Relaxed structures: Fm-3m Al(110) on Im-3m Mo(110)

4 cells of Al(110) on 6 of Mo(110), with [1-10] along [1-1-1]; the film is strained by −3.0% and −3.0% in the plane and +3.4% along its normal. The learned potential PET-MAD placed the film on the substrate, for up to three pairs of terminations. DFT then relaxed up to 6 Å on each side of the interface, with the rest of the substrate held and the rest of the film rigid, and the same atoms of each slab alone.

The interface (Al36Mo36), relaxed in r2SCAN+rVV10:
72
Lattice="-5.4539 0 0 0 -7.713 0 0 0 38.4" pbc="T T F"
Mo -4.546 -6.425 6.777
Mo -1.819 -6.425 6.777
Mo -2.728 -3.854 6.777
Mo -0.001 -3.854 6.777
Mo -3.637 -1.283 6.777
Mo -0.91 -1.283 6.777
Mo -3.636 -5.142 8.897
Mo -0.909 -5.142 8.897
Mo -4.545 -2.571 8.897
Mo -1.818 -2.571 8.897
Mo -2.727 0 8.897
Mo 0 0 8.897
Mo -4.545 -6.428 11.123
Mo -1.818 -6.428 11.123
Mo -2.727 -3.857 11.123
Mo 0 -3.857 11.123
Mo -3.636 -1.286 11.123
Mo -0.909 -1.286 11.123
Mo -2.739 -7.706 13.35
Mo -0.011 -7.707 13.35
Mo -3.648 -5.133 13.355
Mo -0.921 -5.132 13.356
Mo -4.559 -2.564 13.356
Mo -1.831 -2.564 13.356
Mo -4.562 -6.408 15.563
Mo -1.835 -6.408 15.563
Mo -2.753 -3.838 15.587
Mo -0.025 -3.838 15.587
Mo -3.66 -1.281 15.563
Mo -0.933 -1.281 15.563
Mo -2.728 -7.673 17.73
Mo -0.001 -7.673 17.73
Mo -3.666 -5.123 17.789
Mo -0.939 -5.123 17.789
Mo -4.614 -2.562 17.815
Mo -1.887 -2.562 17.814
Al -3.713 -1.097 19.829
Al -0.986 -1.097 19.828
Al -4.841 -6.241 19.945
Al -2.115 -6.241 19.945
Al -3.199 -3.726 20.056
Al -0.472 -3.726 20.056
Al -3.584 -7.299 22.082
Al -0.857 -7.299 22.082
Al -4.985 -2.035 22.05
Al -2.258 -2.035 22.05
Al -5.016 -4.764 22.61
Al -2.289 -4.764 22.61
Al -3.676 -2.665 24.343
Al -0.949 -2.665 24.343
Al -3.667 -6.434 24.511
Al -0.94 -6.434 24.511
Al -5.039 -4.547 25.857
Al -2.312 -4.547 25.857
Al -5.039 -0.69 25.857
Al -2.312 -0.69 25.857
Al -3.674 -6.476 27.327
Al -0.947 -6.476 27.327
Al -3.674 -2.619 27.327
Al -0.947 -2.619 27.327
Al -5.037 -4.546 28.757
Al -2.31 -4.546 28.757
Al -5.037 -0.689 28.757
Al -2.31 -0.689 28.757
Al -3.672 -6.475 30.236
Al -0.945 -6.475 30.236
Al -3.672 -2.619 30.236
Al -0.945 -2.619 30.236
Al -5.035 -4.547 31.642
Al -2.308 -4.547 31.642
Al -5.035 -0.69 31.642
Al -2.308 -0.69 31.642

The strained slab of Fm-3m Al(110) alone (Al36), relaxed in r2SCAN+rVV10:
36
Lattice="-5.4539 0 0 0 -7.713 0 0 0 25.6" pbc="T T F"
Al -5.101 -4.505 7.144
Al -2.374 -4.505 7.144
Al -5.101 -0.648 7.144
Al -2.374 -0.648 7.144
Al -3.738 -6.433 8.477
Al -1.011 -6.433 8.477
Al -3.738 -2.577 8.477
Al -1.011 -2.577 8.477
Al -5.101 -4.505 9.934
Al -2.374 -4.505 9.934
Al -5.101 -0.648 9.934
Al -2.374 -0.648 9.934
Al -3.738 -6.433 11.349
Al -1.011 -6.433 11.349
Al -3.738 -2.576 11.349
Al -1.011 -2.576 11.349
Al -5.102 -4.505 12.799
Al -2.375 -4.505 12.799
Al -5.102 -0.648 12.799
Al -2.375 -0.648 12.799
Al -3.737 -6.434 14.268
Al -1.01 -6.434 14.268
Al -3.737 -2.577 14.268
Al -1.01 -2.577 14.268
Al -5.1 -4.504 15.698
Al -2.373 -4.504 15.698
Al -5.1 -0.647 15.698
Al -2.373 -0.647 15.698
Al -3.735 -6.433 17.177
Al -1.008 -6.433 17.177
Al -3.735 -2.576 17.177
Al -1.008 -2.576 17.177
Al -5.098 -4.504 18.584
Al -2.371 -4.504 18.584
Al -5.098 -0.648 18.584
Al -2.371 -0.648 18.584
